Relaxed structures from a DFT study of Ti on Hf's site in HfO2 (P21/c)

They can include metastable forms and reference structures, such as a clean host or a free molecule. Learned potentials proposed many of the starting structures, and made any amorphous part.

A periodic cell (Hf47O96Ti), relaxed in r2SCAN:
144
Lattice="-4.2421 10.3633 -5.2226 4.2421 10.3633 5.2226 11.0983 -5.1817 -5.2226" pbc="T T T"
Hf 7.75 7.56 -8.92
O 6.175 6.439 -7.946
O 6.666 3.924 -7.719
O 6.664 9.107 -7.714
O 8.492 1.721 -7.024
O 3.369 6.905 -7.024
O 8.489 6.91 -7.025
Hf 5.084 2.806 -6.743
Hf -0.026 7.983 -6.749
Hf 5.09 7.99 -6.741
Hf 7.309 0.215 -6.31
Hf 2.195 5.397 -6.313
Hf 7.307 5.403 -6.308
Hf 2.196 10.575 -6.304
Hf 7.304 10.585 -6.303
O 9.033 -0.87 -6.032
O 3.917 4.321 -6.035
O 9.033 4.32 -6.034
O -1.188 9.504 -6.034
O 3.904 9.475 -6.002
O 9.03 9.499 -6.032
O 10.855 -3.84 -5.333
O 5.737 1.334 -5.334
O 10.851 1.34 -5.335
O 0.622 6.514 -5.335
O 5.733 6.519 -5.336
O 10.863 6.511 -5.344
O 0.629 11.702 -5.333
O 5.73 11.699 -5.327
O 10.857 11.698 -5.338
O 6.229 3.848 -5.108
O 1.122 9.022 -5.1
O 6.225 9.035 -5.09
O 8.05 0.867 -4.413
O 2.93 6.045 -4.405
O 8.044 6.053 -4.41
O -2.175 11.227 -4.407
O 2.929 11.213 -4.396
O 8.051 11.234 -4.411
Hf 9.772 -0.214 -4.132
Hf 4.66 4.969 -4.126
Hf 9.763 4.968 -4.132
Hf -0.453 10.143 -4.133
Hf 4.656 10.136 -4.108
Hf 9.769 10.14 -4.132
Hf 9.772 15.328 -4.131
Hf 6.87 2.374 -3.698
Hf 11.983 2.379 -3.693
Hf 12.001 7.545 -3.708
Hf 1.778 7.559 -3.691
Hf 6.845 7.554 -3.676
Hf 1.759 12.74 -3.702
Hf 6.871 12.737 -3.694
Hf 11.987 12.735 -3.697
O 8.592 -1.717 -3.414
O 3.484 3.452 -3.424
O 8.595 3.454 -3.423
O -1.623 8.632 -3.422
O 3.499 8.618 -3.36
O 8.58 8.65 -3.413
O -1.623 13.826 -3.427
O 3.481 13.814 -3.424
O 8.594 13.821 -3.421
O 5.298 1.255 -2.722
O 10.413 1.257 -2.72
O 0.234 6.443 -2.711
O 5.294 6.432 -2.729
O 10.421 6.44 -2.732
O 0.192 11.615 -2.721
O 5.305 11.607 -2.72
O 10.418 11.617 -2.724
O 5.296 16.8 -2.729
O 5.792 -1.257 -2.495
O 0.683 3.93 -2.495
O 5.793 3.923 -2.498
O 10.903 3.927 -2.495
O 0.69 9.104 -2.492
O 5.737 9.069 -2.456
O 10.914 9.102 -2.503
O 0.686 14.289 -2.498
O 5.788 14.288 -2.498
O 2.497 1.733 -1.793
O 7.612 1.717 -1.796
O 12.726 1.727 -1.797
O 2.574 6.943 -1.772
O 7.622 6.903 -1.802
O 12.737 6.898 -1.813
O 2.51 12.071 -1.805
O 7.606 12.085 -1.795
O 2.494 17.273 -1.804
Hf -0.886 2.811 -1.524
Hf 4.225 2.809 -1.525
Hf 9.324 2.817 -1.515
Hf -0.892 7.993 -1.518
Ti 4.135 8.03 -1.532
Hf 9.335 7.993 -1.528
Hf -0.89 13.177 -1.524
Hf 4.225 13.17 -1.521
Hf 1.328 0.219 -1.084
Hf 1.34 5.408 -1.081
Hf 6.4 5.435 -1.103
Hf 11.551 5.4 -1.087
Hf 1.326 10.577 -1.096
Hf 6.419 10.554 -1.085
Hf 1.33 15.765 -1.091
O 3.051 4.329 -0.821
O 8.143 4.325 -0.816
O 13.274 4.315 -0.807
O 3.085 9.426 -0.842
O 8.16 9.498 -0.811
O 3.05 14.677 -0.809
O 4.831 6.588 -0.163
O 9.978 6.518 -0.116
O 4.859 11.697 -0.113
O 0.256 3.859 0.112
O 5.35 3.862 0.112
O 10.463 3.851 0.115
O 0.249 9.032 0.114
O 5.358 9.047 0.119
O 10.473 9.03 0.112
O 0.245 14.205 0.113
O 5.361 14.208 0.114
O 0.247 19.394 0.116
O 2.056 6.047 0.815
O 7.146 6.046 0.805
O 12.294 6.053 0.808
O 2.082 11.211 0.784
O 7.17 11.22 0.817
O 2.072 16.409 0.815
Hf 3.787 4.98 1.079
Hf 8.88 4.968 1.076
Hf 3.808 10.133 1.093
Hf 8.895 10.145 1.089
Hf 3.796 15.33 1.089
Hf 5.987 7.568 1.499
Hf 11.113 7.556 1.523
Hf 6.006 12.735 1.523
O 2.609 8.642 1.802
O 7.724 8.631 1.795
O 2.621 13.813 1.794
O 4.429 6.441 2.486
O 4.435 11.612 2.499
O 4.923 9.107 2.729
Hf 3.349 7.99 3.702

A periodic cell (Hf47O96Ti, charge -1, net moment 1 μB), relaxed in r2SCAN:
144
Lattice="-4.2421 10.3633 -5.2226 4.2421 10.3633 5.2226 11.0983 -5.1817 -5.2226" pbc="T T T"
Hf 7.777 7.553 -8.888
O 6.162 6.442 -7.948
O 6.671 3.933 -7.724
O 6.663 9.109 -7.719
O 8.486 1.724 -7.021
O 3.368 6.912 -7.018
O 8.485 6.905 -7.021
Hf 5.104 2.81 -6.75
Hf -0.032 7.985 -6.743
Hf 5.097 7.991 -6.744
Hf 7.31 0.216 -6.315
Hf 2.196 5.399 -6.308
Hf 7.33 5.422 -6.318
Hf 2.195 10.584 -6.304
Hf 7.343 10.561 -6.303
O 9.036 -0.865 -6.035
O 3.921 4.32 -6.039
O 9.033 4.311 -6.032
O -1.193 9.502 -6.039
O 3.917 9.5 -6.035
O 9.041 9.484 -6.024
O 10.853 -3.849 -5.335
O 5.739 1.33 -5.338
O 10.852 1.334 -5.335
O 0.625 6.519 -5.333
O 5.734 6.518 -5.334
O 10.836 6.525 -5.323
O 0.62 11.7 -5.338
O 5.742 11.695 -5.335
O 10.85 11.705 -5.337
O 6.227 3.838 -5.11
O 1.116 9.028 -5.105
O 6.224 9.026 -5.105
O 8.05 0.86 -4.412
O 2.935 6.044 -4.407
O 8.036 6.035 -4.398
O -2.177 11.222 -4.415
O 2.931 11.227 -4.409
O 8.052 11.223 -4.405
Hf 9.777 10.122 -4.158
Hf 9.778 -0.221 -4.132
Hf 4.665 4.965 -4.138
Hf 9.781 4.983 -4.144
Hf -0.451 10.15 -4.124
Hf 4.653 10.153 -4.137
Hf 9.779 15.334 -4.134
Hf 6.884 2.376 -3.702
Hf 11.987 2.373 -3.7
Hf 1.758 7.555 -3.694
Hf 6.872 7.556 -3.697
Hf 11.969 7.564 -3.725
Hf 1.735 12.744 -3.679
Hf 6.879 12.733 -3.703
Hf 11.988 12.731 -3.703
O 8.593 -1.725 -3.421
O 3.484 3.457 -3.423
O 8.605 3.451 -3.426
O -1.628 8.634 -3.423
O 3.484 8.633 -3.423
O 8.59 8.634 -3.411
O -1.597 13.799 -3.403
O 3.493 13.81 -3.429
O 8.603 13.817 -3.428
O 5.305 1.258 -2.725
O 10.419 1.256 -2.727
O 0.189 6.433 -2.722
O 5.299 6.437 -2.722
O 10.409 6.442 -2.716
O 0.195 11.606 -2.732
O 5.308 11.62 -2.725
O 10.42 11.617 -2.727
O 5.3 16.798 -2.722
O 5.79 -1.256 -2.495
O 0.683 3.923 -2.494
O 5.798 3.927 -2.502
O 10.913 3.932 -2.5
O 0.68 9.103 -2.493
O 5.791 9.11 -2.494
O 10.907 9.103 -2.496
O 0.718 14.297 -2.529
O 5.802 14.29 -2.499
O 2.5 1.728 -1.8
O 7.615 1.728 -1.798
O 12.724 1.737 -1.794
O 2.498 6.906 -1.792
O 7.607 6.913 -1.79
O 12.723 6.91 -1.802
O 2.511 12.091 -1.799
O 7.616 12.094 -1.796
O 2.49 17.267 -1.797
Ti -0.908 13.189 -1.563
Hf -0.894 2.803 -1.522
Hf 4.225 2.81 -1.524
Hf 9.344 2.805 -1.526
Hf -0.889 7.991 -1.521
Hf 4.213 8 -1.516
Hf 9.335 7.99 -1.521
Hf 4.222 13.174 -1.528
Hf 1.325 0.219 -1.088
Hf 1.326 5.391 -1.079
Hf 6.435 5.399 -1.086
Hf 11.555 5.405 -1.09
Hf 1.288 10.62 -1.091
Hf 6.44 10.583 -1.088
Hf 1.298 15.728 -1.094
O 3.047 4.311 -0.802
O 8.166 4.321 -0.817
O 13.279 4.325 -0.814
O 3.037 9.508 -0.815
O 8.162 9.503 -0.807
O 3.057 14.688 -0.818
O 4.866 6.52 -0.108
O 9.98 6.517 -0.108
O 4.871 11.702 -0.114
O 0.249 3.845 0.121
O 5.362 3.846 0.1
O 10.476 3.845 0.112
O 0.247 9.028 0.113
O 5.356 9.032 0.114
O 10.472 9.027 0.116
O 0.267 14.229 0.118
O 5.362 14.212 0.114
O 0.248 19.392 0.112
O 2.059 6.033 0.827
O 7.175 6.041 0.816
O 12.289 6.046 0.816
O 2.065 11.241 0.808
O 7.178 11.228 0.816
O 2.065 16.408 0.814
Hf 3.794 4.948 1.11
Hf 8.899 4.958 1.087
Hf 3.775 10.149 1.078
Hf 8.902 10.146 1.092
Hf 3.779 15.327 1.088
Hf 5.998 7.551 1.529
Hf 11.114 7.555 1.528
Hf 6.001 12.739 1.524
O 2.612 8.637 1.797
O 7.725 8.632 1.796
O 2.616 13.813 1.795
O 4.419 6.442 2.502
O 4.431 11.619 2.496
O 4.923 9.109 2.723
Hf 3.354 7.991 3.701

A periodic cell (Hf47O96Ti, charge +1, net moment 1 μB), relaxed in HSEsol:
144
Lattice="-4.2175 10.3054 -5.1754 4.2175 10.3054 5.1754 11.0328 -5.1527 -5.1754" pbc="T T T"
Hf 7.699 7.514 -8.828
O 6.137 6.402 -7.857
O 6.635 3.904 -7.66
O 6.62 9.055 -7.649
O 8.443 1.714 -6.958
O 8.436 6.884 -6.957
O 3.332 6.883 -6.93
Hf 5.067 2.802 -6.681
Hf -0.025 7.941 -6.699
Hf 5.059 7.942 -6.673
Hf 7.263 0.209 -6.256
Hf 7.265 5.37 -6.25
Hf 2.182 10.529 -6.255
Hf 2.176 5.36 -6.244
Hf 7.26 10.522 -6.241
O 8.988 -0.859 -5.98
O 3.903 4.325 -5.971
O 8.992 4.308 -5.993
O 3.886 9.44 -5.957
O -1.171 9.473 -5.998
O 8.985 9.455 -5.987
O 10.791 -3.814 -5.272
O 5.707 1.332 -5.28
O 10.773 1.33 -5.272
O 0.627 6.491 -5.273
O 5.703 6.482 -5.266
O 10.811 6.47 -5.296
O 0.623 11.645 -5.28
O 5.7 11.637 -5.272
O 10.801 11.631 -5.282
O 6.194 3.832 -5.072
O 1.115 8.982 -5.074
O 6.183 8.984 -5.045
O 7.987 0.848 -4.363
O 7.995 6.008 -4.365
O -2.176 11.148 -4.356
O 2.903 11.147 -4.361
O 8 11.162 -4.36
O 2.896 6.003 -4.296
Hf 9.695 -0.211 -4.082
Hf 9.712 4.939 -4.099
Hf 4.635 4.952 -4.082
Hf -0.458 10.097 -4.105
Hf 4.62 10.092 -4.082
Hf 9.717 10.088 -4.099
Hf 9.715 15.246 -4.096
Hf 6.831 2.37 -3.668
Hf 11.905 2.369 -3.65
Hf 6.825 7.512 -3.653
Hf 11.927 7.5 -3.683
Hf 1.764 7.564 -3.694
Hf 1.744 12.673 -3.669
Hf 6.835 12.673 -3.662
Hf 11.918 12.666 -3.666
O 8.544 -1.724 -3.38
O 3.475 3.413 -3.41
O 8.555 3.425 -3.403
O -1.591 8.564 -3.404
O 8.54 8.59 -3.393
O -1.605 13.746 -3.425
O 3.466 13.723 -3.397
O 8.552 13.742 -3.389
O 3.509 8.564 -3.315
O 10.351 1.247 -2.683
O 5.265 1.264 -2.69
O 0.292 6.406 -2.658
O 5.235 6.443 -2.667
O 10.36 6.402 -2.703
O 0.196 11.54 -2.689
O 5.287 11.543 -2.688
O 10.361 11.554 -2.691
O 5.267 16.705 -2.69
O 5.755 -1.239 -2.486
O 0.658 3.89 -2.476
O 5.757 3.928 -2.49
O 10.838 3.904 -2.48
O 0.703 9.036 -2.482
O 10.852 9.049 -2.494
O 0.682 14.207 -2.487
O 5.753 14.213 -2.476
O 5.73 9.032 -2.426
O 7.558 1.729 -1.777
O 12.648 1.72 -1.777
O 2.462 1.761 -1.752
O 7.567 6.88 -1.779
O 12.651 6.855 -1.803
O 2.503 11.984 -1.792
O 7.562 12.054 -1.763
O 2.474 17.189 -1.78
O 2.622 6.913 -1.712
Hf -0.903 2.773 -1.517
Hf 4.199 2.798 -1.522
Hf 9.272 2.798 -1.503
Hf -0.89 7.943 -1.507
Hf 9.288 7.945 -1.517
Ti 4.309 8.037 -1.496
Hf -0.88 13.103 -1.516
Hf 4.201 13.09 -1.51
Hf 1.315 0.215 -1.073
Hf 6.378 5.398 -1.082
Hf 11.477 5.362 -1.072
Hf 1.317 10.505 -1.091
Hf 6.416 10.532 -1.068
Hf 1.324 15.671 -1.079
Hf 1.258 5.307 -1.036
O 3.048 4.384 -0.872
O 8.104 4.311 -0.813
O 13.2 4.297 -0.801
O 3.054 9.268 -0.846
O 8.131 9.466 -0.814
O 3.043 14.603 -0.805
O 4.829 6.581 -0.151
O 9.919 6.48 -0.104
O 4.832 11.623 -0.106
O 0.25 3.837 0.107
O 5.3 3.847 0.096
O 10.401 3.829 0.11
O 0.247 8.975 0.101
O 5.328 8.99 0.073
O 10.415 8.975 0.102
O 0.245 14.123 0.098
O 5.328 14.128 0.113
O 0.247 19.286 0.1
O 2.034 6.015 0.794
O 7.097 5.989 0.816
O 12.217 6.014 0.809
O 2.078 11.128 0.763
O 7.12 11.143 0.828
O 2.062 16.307 0.814
Hf 8.834 4.94 1.072
Hf 3.765 4.968 1.063
Hf 3.786 10.067 1.081
Hf 8.857 10.094 1.076
Hf 3.775 15.246 1.08
Hf 5.964 7.524 1.498
Hf 11.044 7.513 1.516
Hf 5.966 12.665 1.516
O 2.595 8.588 1.789
O 7.692 8.571 1.762
O 2.609 13.72 1.765
O 4.407 6.4 2.468
O 4.407 11.532 2.483
O 4.898 9.052 2.682
Hf 3.33 7.942 3.667

A periodic cell (Hf47O96Ti), relaxed in HSEsol:
144
Lattice="-4.2175 10.3054 -5.1754 4.2175 10.3054 5.1754 11.0328 -5.1527 -5.1754" pbc="T T T"
Hf 7.703 7.52 -8.838
O 6.14 6.403 -7.865
O 6.625 3.903 -7.657
O 6.623 9.057 -7.652
O 8.435 1.722 -6.953
O 3.342 6.878 -6.953
O 8.432 6.882 -6.954
Hf 5.055 2.789 -6.683
Hf -0.025 7.936 -6.69
Hf 5.062 7.943 -6.682
Hf 7.264 0.212 -6.251
Hf 2.18 5.365 -6.254
Hf 7.262 5.371 -6.248
Hf 2.181 10.514 -6.245
Hf 7.26 10.524 -6.244
O 8.986 -0.855 -5.985
O 3.901 4.309 -5.987
O 8.986 4.307 -5.987
O 3.886 9.431 -5.952
O -1.173 9.462 -5.988
O 8.984 9.457 -5.985
O 10.793 -3.818 -5.277
O 5.705 1.328 -5.278
O 10.79 1.333 -5.279
O 0.621 6.479 -5.278
O 5.7 6.484 -5.278
O 10.802 6.474 -5.288
O 0.626 11.637 -5.277
O 5.697 11.634 -5.271
O 10.795 11.633 -5.281
O 6.19 3.826 -5.07
O 1.114 8.97 -5.061
O 6.185 8.984 -5.052
O 7.996 0.851 -4.367
O 2.905 6 -4.357
O 7.989 6.009 -4.362
O -2.169 11.153 -4.36
O 7.996 11.16 -4.363
O 2.903 11.138 -4.348
Hf 9.716 -0.211 -4.098
Hf 4.633 4.945 -4.09
Hf 9.707 4.943 -4.097
Hf -0.449 10.088 -4.098
Hf 4.629 10.082 -4.072
Hf 9.713 10.085 -4.097
Hf 9.716 15.245 -4.095
Hf 6.828 2.362 -3.663
Hf 11.911 2.367 -3.657
Hf 1.768 7.519 -3.654
Hf 11.93 7.505 -3.673
Hf 1.747 12.671 -3.666
Hf 6.829 12.668 -3.659
Hf 11.916 12.666 -3.662
Hf 6.803 7.514 -3.64
O 8.548 -1.717 -3.389
O 3.471 3.421 -3.402
O 8.551 3.423 -3.399
O -1.606 8.573 -3.398
O 8.535 8.59 -3.389
O -1.605 13.738 -3.404
O 3.468 13.725 -3.401
O 8.55 13.733 -3.397
O 3.488 8.558 -3.326
O 5.269 1.248 -2.69
O 10.353 1.249 -2.687
O 0.237 6.408 -2.677
O 5.256 6.403 -2.692
O 10.362 6.403 -2.699
O 0.194 11.549 -2.688
O 5.275 11.542 -2.687
O 10.358 11.551 -2.691
O 5.267 16.705 -2.696
O 5.755 -1.249 -2.481
O 0.678 3.91 -2.481
O 5.757 3.905 -2.484
O 10.837 3.907 -2.48
O 0.684 9.054 -2.478
O 10.848 9.052 -2.489
O 0.681 14.211 -2.484
O 5.752 14.21 -2.484
O 5.699 9.018 -2.44
O 2.475 1.735 -1.769
O 7.56 1.718 -1.772
O 12.644 1.728 -1.773
O 7.57 6.875 -1.777
O 12.656 6.87 -1.789
O 2.489 12.014 -1.781
O 7.553 12.03 -1.77
O 2.471 17.189 -1.78
O 2.561 6.915 -1.747
Hf -0.879 2.793 -1.513
Hf 4.201 2.791 -1.513
Hf 9.27 2.799 -1.503
Hf -0.886 7.946 -1.506
Hf 9.281 7.946 -1.517
Ti 4.114 7.984 -1.522
Hf -0.883 13.101 -1.512
Hf 4.202 13.094 -1.509
Hf 1.319 0.216 -1.073
Hf 1.334 5.378 -1.07
Hf 6.36 5.402 -1.09
Hf 11.482 5.368 -1.075
Hf 1.32 10.513 -1.085
Hf 6.381 10.494 -1.074
Hf 1.321 15.675 -1.079
O 3.041 4.315 -0.821
O 8.101 4.312 -0.816
O 13.202 4.302 -0.806
O 3.073 9.377 -0.844
O 8.119 9.457 -0.812
O 3.04 14.607 -0.809
O 4.801 6.552 -0.155
O 9.921 6.482 -0.106
O 4.832 11.631 -0.105
O 0.253 3.837 0.102
O 5.318 3.838 0.102
O 10.399 3.829 0.106
O 0.246 8.98 0.105
O 5.318 8.987 0.101
O 10.409 8.978 0.103
O 0.243 14.125 0.103
O 5.328 14.127 0.105
O 0.244 19.284 0.106
O 2.038 6.002 0.816
O 7.095 5.999 0.807
O 12.216 6.009 0.808
O 2.065 11.137 0.783
O 7.118 11.143 0.818
O 2.053 16.307 0.815
Hf 8.829 4.942 1.064
Hf 3.768 4.955 1.067
Hf 3.787 10.076 1.077
Hf 8.844 10.09 1.077
Hf 3.776 15.247 1.077
Hf 5.95 7.527 1.486
Hf 11.047 7.516 1.512
Hf 5.969 12.665 1.511
O 2.599 8.584 1.78
O 7.686 8.571 1.769
O 2.614 13.725 1.77
O 4.405 6.404 2.473
O 4.41 11.546 2.483
O 4.893 9.057 2.694
Hf 3.331 7.943 3.666

A periodic cell (Hf47O96Ti, charge -1, net moment 1 μB), relaxed in HSEsol:
144
Lattice="-4.2175 10.3054 -5.1754 4.2175 10.3054 5.1754 11.0328 -5.1527 -5.1754" pbc="T T T"
Hf 7.732 7.514 -8.807
O 6.129 6.405 -7.867
O 6.63 3.911 -7.662
O 6.622 9.058 -7.657
O 8.428 1.726 -6.95
O 8.434 6.872 -6.951
O 3.341 6.884 -6.947
Hf 5.075 2.792 -6.691
Hf -0.031 7.939 -6.684
Hf 5.068 7.944 -6.685
Hf 7.265 0.213 -6.256
Hf 7.287 5.389 -6.259
Hf 2.181 5.367 -6.249
Hf 2.18 10.524 -6.245
Hf 7.3 10.5 -6.246
O 8.989 -0.849 -5.988
O 3.905 4.306 -5.992
O 8.986 4.295 -5.984
O 8.999 9.443 -5.982
O -1.179 9.461 -5.993
O 3.9 9.458 -5.988
O 10.791 -3.826 -5.278
O 5.707 1.324 -5.281
O 10.789 1.327 -5.279
O 0.623 6.483 -5.277
O 5.703 6.482 -5.278
O 10.773 6.488 -5.268
O 0.617 11.636 -5.281
O 5.711 11.63 -5.279
O 10.788 11.64 -5.28
O 6.188 3.817 -5.072
O 1.107 8.977 -5.067
O 6.187 8.975 -5.068
O 7.995 0.844 -4.364
O 2.911 5.999 -4.361
O -2.172 11.147 -4.368
O 7.999 11.149 -4.36
O 2.907 11.154 -4.362
O 7.981 5.99 -4.35
Hf 9.721 -0.218 -4.097
Hf 4.638 4.939 -4.103
Hf 9.724 4.957 -4.108
Hf -0.448 10.097 -4.088
Hf 4.627 10.098 -4.102
Hf 9.723 10.066 -4.123
Hf 9.723 15.251 -4.099
Hf 6.842 2.365 -3.667
Hf 11.915 2.362 -3.664
Hf 1.746 7.516 -3.659
Hf 6.83 7.515 -3.661
Hf 11.897 7.523 -3.69
Hf 6.839 12.663 -3.668
Hf 11.917 12.662 -3.668
Hf 1.722 12.675 -3.642
O 8.549 -1.726 -3.398
O 3.471 3.427 -3.4
O 8.562 3.42 -3.402
O -1.612 8.575 -3.4
O 3.471 8.574 -3.401
O 8.546 8.576 -3.387
O -1.585 13.713 -3.382
O 3.477 13.723 -3.404
O 8.56 13.729 -3.405
O 10.36 1.247 -2.694
O 5.275 1.25 -2.692
O 0.19 6.396 -2.689
O 5.27 6.4 -2.689
O 10.35 6.406 -2.683
O 0.193 11.542 -2.698
O 5.279 11.554 -2.692
O 10.36 11.551 -2.694
O 5.27 16.703 -2.689
O 5.754 -1.248 -2.48
O 0.677 3.902 -2.48
O 5.762 3.906 -2.487
O 10.847 3.911 -2.485
O 0.674 9.053 -2.478
O 5.755 9.06 -2.48
O 10.84 9.053 -2.481
O 0.702 14.215 -2.507
O 5.766 14.211 -2.485
O 2.478 1.73 -1.777
O 7.564 1.729 -1.774
O 12.643 1.739 -1.77
O 2.476 6.879 -1.769
O 7.555 6.886 -1.766
O 12.641 6.884 -1.778
O 2.49 12.033 -1.775
O 7.564 12.037 -1.773
O 2.469 17.182 -1.773
Ti -0.904 13.112 -1.55
Hf -0.887 2.785 -1.511
Hf 4.201 2.793 -1.511
Hf 9.29 2.787 -1.514
Hf -0.883 7.944 -1.509
Hf 9.281 7.943 -1.509
Hf 4.189 7.953 -1.505
Hf 4.198 13.098 -1.516
Hf 1.316 0.216 -1.076
Hf 1.317 5.36 -1.068
Hf 6.396 5.367 -1.073
Hf 11.485 5.373 -1.078
Hf 6.401 10.522 -1.076
Hf 1.279 10.558 -1.079
Hf 1.29 15.638 -1.081
O 3.036 4.3 -0.804
O 8.124 4.307 -0.816
O 13.208 4.312 -0.814
O 3.025 9.465 -0.815
O 8.121 9.461 -0.807
O 3.046 14.617 -0.818
O 4.839 6.485 -0.1
O 9.923 6.482 -0.099
O 4.844 11.637 -0.105
O 0.246 3.823 0.111
O 5.328 3.824 0.094
O 10.412 3.822 0.103
O 0.244 8.976 0.104
O 5.323 8.981 0.105
O 10.409 8.976 0.107
O 0.263 14.147 0.11
O 5.329 14.131 0.105
O 0.245 19.283 0.103
O 2.04 5.99 0.826
O 7.127 5.996 0.816
O 12.21 6.001 0.816
O 2.046 11.166 0.809
O 7.129 11.154 0.816
O 2.045 16.304 0.814
Hf 3.77 4.922 1.099
Hf 8.847 4.932 1.076
Hf 3.754 10.094 1.067
Hf 8.85 10.091 1.08
Hf 3.759 15.242 1.076
Hf 5.961 7.511 1.517
Hf 11.047 7.514 1.516
Hf 5.965 12.67 1.512
O 2.604 8.577 1.774
O 7.687 8.572 1.772
O 2.608 13.724 1.771
O 4.396 6.404 2.487
O 4.407 11.553 2.482
O 4.892 9.059 2.69
Hf 3.336 7.944 3.666
